Relaxed surfaces of IrNiSn2 (P-3m1)

Miller indices refer to the conventional cell with roughly a = 4.0 Å, c = 5.3 Å. A slab's termination, or an adsorbate's site, needn't be the most stable one. Unless it was free, the lattice is the bulk crystal's, which may come from another functional.

A (11-20) slab (4 Ir, 4 Ni and 8 Sn atoms), relaxed in RPBE:
16
Lattice="5.377 0 0 0 7.0507 0 0 0 20.4261" pbc="T T F"
Ir 0 0 7.217
Sn 3.951 2.252 7.207
Sn 1.426 4.799 7.207
Ni 2.689 0 7.289
Ir 0 3.525 9.098
Sn 1.319 1.151 9.21
Ni 2.689 3.525 9.184
Sn 4.058 5.9 9.21
Ni 2.689 0 11.242
Sn 4.058 2.375 11.216
Sn 1.319 4.676 11.216
Ir 0 0 11.328
Ni 2.689 3.525 13.137
Sn 1.426 1.274 13.219
Ir 0 3.525 13.209
Sn 3.951 5.777 13.219

A (11-20) slab with H added as an adsorbate (1 H, 4 Ir, 4 Ni and 8 Sn atoms), relaxed in RPBE with the first 8 atoms held:
17
Lattice="5.377 0 0 0 7.0507 0 0 0 20.4261" pbc="T T F"
Ir 0 0 5.967
Ni 2.689 0 6.039
Sn 3.951 2.252 5.957
Sn 1.426 4.799 5.957
Ir 0 3.525 7.848
Ni 2.689 3.525 7.934
Sn 1.319 1.151 7.96
Sn 4.058 5.9 7.96
Sn 4.045 2.355 9.95
Ni 2.686 0.006 9.977
Sn 1.335 4.656 9.988
Ir 5.376 7.028 10.071
Sn 3.932 5.743 11.926
Sn 1.411 1.2 11.997
Ir 5.344 3.443 12.007
Ni 2.627 3.47 11.974
H 3.977 2.862 12.842
